Relaxed surfaces of TcIr7 (Fm-3m)

Miller indices refer to the conventional cell with roughly a = 7.7 Å. A slab's termination, or an adsorbate's site, needn't be the most stable one. Unless it was free, the lattice is the bulk crystal's, which may come from another functional.

A (111) slab with H2O added as an adsorbate (H2Ir42OTc6), relaxed in RPBE with the first 24 atoms held:
51
Lattice="0 9.5109 0 -8.2367 4.7554 0 0 0 21.1652" pbc="T T F"
Ir -1.344 0.776 6.038
Ir -5.491 3.17 5.992
Ir -2.746 3.203 6.038
Ir 0 3.17 5.992
Ir -6.892 5.532 6.038
Ir -4.09 5.532 6.038
Ir -1.401 5.532 6.038
Ir -2.746 7.926 5.992
Ir -5.491 7.959 6.038
Ir 0 7.959 6.038
Ir -6.835 10.287 6.038
Ir -4.147 10.287 6.038
Tc 0 0 8.212
Ir -4.118 2.378 8.212
Ir -1.373 2.378 8.212
Ir -5.491 4.755 8.212
Tc -2.746 4.755 8.212
Ir 0 4.755 8.212
Ir -6.864 7.133 8.212
Ir -4.118 7.133 8.212
Ir -1.373 7.133 8.212
Tc -5.491 9.511 8.212
Ir -2.746 9.511 8.212
Ir -6.864 11.889 8.212
Ir -2.748 1.587 10.431
Ir -1.376 3.964 10.44
Ir -8.234 6.336 10.442
Ir -5.49 6.338 10.433
Ir -2.746 6.336 10.441
Ir -6.86 8.721 10.441
Ir -4.121 8.72 10.44
Ir -1.368 8.718 10.442
Ir -8.234 11.097 10.433
Ir -6.86 3.961 10.458
Ir -4.121 3.96 10.459
Ir -5.49 11.1 10.459
Ir -1.379 0.796 12.632
Ir -2.723 3.157 12.629
Tc -0.002 3.172 12.625
Ir -6.861 5.569 12.626
Ir -4.12 5.57 12.63
Ir -1.365 5.551 12.632
Ir -5.49 7.917 12.632
Tc -2.748 7.926 12.625
Ir -0.016 7.913 12.627
Ir -6.883 10.294 12.63
Ir -4.096 10.291 12.628
Tc -5.498 3.174 12.69
O -5.442 3.144 15.011
H -4.579 3.56 15.202
H -5.312 11.706 15.201

A (111) slab with H2O added as an adsorbate (H2Ir42OTc6), relaxed in RPBE with the first 24 atoms held:
51
Lattice="0 9.5109 0 -8.2367 4.7554 0 0 0 21.1652" pbc="T T F"
Ir -1.382 0.798 6.022
Tc -5.491 3.17 6.027
Ir -2.746 3.159 6.022
Tc 0 3.17 6.027
Ir -6.854 5.554 6.022
Ir -4.128 5.554 6.022
Ir -1.363 5.554 6.022
Ir -5.491 7.915 6.022
Tc -2.746 7.926 6.027
Ir 0 7.915 6.022
Ir -6.874 10.309 6.022
Ir -4.109 10.309 6.022
Ir -2.746 1.585 8.212
Ir 0 1.585 8.212
Ir -6.864 3.963 8.212
Ir -4.118 3.963 8.212
Ir -1.373 3.963 8.212
Ir -5.491 6.341 8.212
Ir -2.746 6.341 8.212
Ir 0 6.341 8.212
Ir -6.864 8.718 8.212
Ir -4.118 8.718 8.212
Ir -1.373 8.718 8.212
Ir -5.491 11.096 8.212
Ir -1.374 2.375 10.419
Ir -5.499 4.759 10.431
Ir -0.002 4.759 10.413
Ir -6.865 7.125 10.431
Ir -4.121 7.132 10.419
Ir -1.37 7.134 10.416
Ir -2.744 9.513 10.415
Ir -6.866 11.889 10.419
Ir -4.117 11.885 10.412
Tc -2.751 4.752 10.538
Tc -5.496 9.508 10.538
Tc -8.231 4.759 10.553
Ir -2.747 3.194 12.627
Ir -4.088 5.533 12.62
Ir -1.396 5.534 12.624
Ir -0.01 7.934 12.627
Ir -5.49 7.96 12.621
Ir -6.845 10.291 12.627
Ir -4.142 10.291 12.624
Ir -1.371 10.291 12.627
Ir -0.016 3.182 12.65
Ir -6.881 5.539 12.66
Ir -2.746 7.926 12.656
Ir -5.489 12.662 12.651
O -6.812 5.581 15.145
H -6.889 4.622 15.309
H -7.71 5.93 15.304

A (111) slab with NH3 added as an adsorbate (H3Ir42NTc6), relaxed in RPBE with the first 24 atoms held:
52
Lattice="0 9.5109 0 -8.2367 4.7554 0 0 0 21.1652" pbc="T T F"
Ir -1.344 0.776 6.038
Ir -5.491 3.17 5.992
Ir -2.746 3.203 6.038
Ir 0 3.17 5.992
Ir -6.892 5.532 6.038
Ir -4.09 5.532 6.038
Ir -1.401 5.532 6.038
Ir -2.746 7.926 5.992
Ir -5.491 7.959 6.038
Ir 0 7.959 6.038
Ir -6.835 10.287 6.038
Ir -4.147 10.287 6.038
Tc 0 0 8.212
Ir -4.118 2.378 8.212
Ir -1.373 2.378 8.212
Ir -5.491 4.755 8.212
Tc -2.746 4.755 8.212
Ir 0 4.755 8.212
Ir -6.864 7.133 8.212
Ir -4.118 7.133 8.212
Ir -1.373 7.133 8.212
Tc -5.491 9.511 8.212
Ir -2.746 9.511 8.212
Ir -6.864 11.889 8.212
Ir -2.75 1.588 10.431
Ir 0.001 1.58 10.442
Ir -1.378 3.965 10.442
Ir -5.491 6.336 10.431
Ir -2.747 6.336 10.442
Ir -6.86 8.722 10.442
Ir -4.123 8.722 10.442
Ir -1.368 8.72 10.442
Ir -8.233 11.098 10.431
Ir -6.86 3.96 10.456
Ir -4.123 3.96 10.456
Ir -5.491 11.101 10.456
Ir -1.38 0.797 12.632
Ir -2.724 3.157 12.627
Tc -0.001 3.171 12.624
Ir -6.863 5.574 12.627
Ir -4.12 5.574 12.627
Ir -1.366 5.552 12.632
Ir -5.491 7.918 12.632
Tc -2.746 7.926 12.624
Ir -0.022 7.913 12.627
Ir -6.887 10.292 12.627
Ir -4.096 10.292 12.627
Tc -5.492 3.171 12.721
N -5.499 3.175 14.963
H -6.331 3.655 15.31
H -4.67 3.656 15.319
H -5.501 11.728 15.319

A (111) slab with NH3 added as an adsorbate (H3Ir42NTc6), relaxed in RPBE with the first 24 atoms held:
52
Lattice="0 9.5109 0 -8.2367 4.7554 0 0 0 21.1652" pbc="T T F"
Ir -1.382 0.798 6.022
Tc -5.491 3.17 6.027
Ir -2.746 3.159 6.022
Tc 0 3.17 6.027
Ir -6.854 5.554 6.022
Ir -4.128 5.554 6.022
Ir -1.363 5.554 6.022
Ir -5.491 7.915 6.022
Tc -2.746 7.926 6.027
Ir 0 7.915 6.022
Ir -6.874 10.309 6.022
Ir -4.109 10.309 6.022
Ir -2.746 1.585 8.212
Ir 0 1.585 8.212
Ir -6.864 3.963 8.212
Ir -4.118 3.963 8.212
Ir -1.373 3.963 8.212
Ir -5.491 6.341 8.212
Ir -2.746 6.341 8.212
Ir 0 6.341 8.212
Ir -6.864 8.718 8.212
Ir -4.118 8.718 8.212
Ir -1.373 8.718 8.212
Ir -5.491 11.096 8.212
Ir -4.115 2.378 10.413
Ir -1.368 2.38 10.437
Ir -5.493 4.758 10.413
Ir 0 4.75 10.437
Ir -6.868 7.136 10.437
Ir -4.121 7.133 10.413
Ir -1.372 7.13 10.413
Ir -2.744 9.513 10.413
Ir -6.865 11.886 10.413
Tc 0 0.007 10.537
Tc -2.74 4.752 10.537
Tc -5.497 9.507 10.537
Ir -2.769 3.199 12.623
Ir -6.877 5.514 12.623
Ir -4.099 5.537 12.623
Ir -1.409 5.554 12.623
Ir 0 7.948 12.623
Ir -5.468 7.954 12.623
Ir -6.828 10.309 12.623
Ir -4.137 10.292 12.623
Ir -1.36 10.269 12.623
Ir -5.491 3.17 12.657
Ir -2.746 7.926 12.657
Ir 0 3.17 12.752
N 0 3.17 14.94
H -0.831 2.69 15.291
H 0 4.13 15.291
H -7.405 7.446 15.291
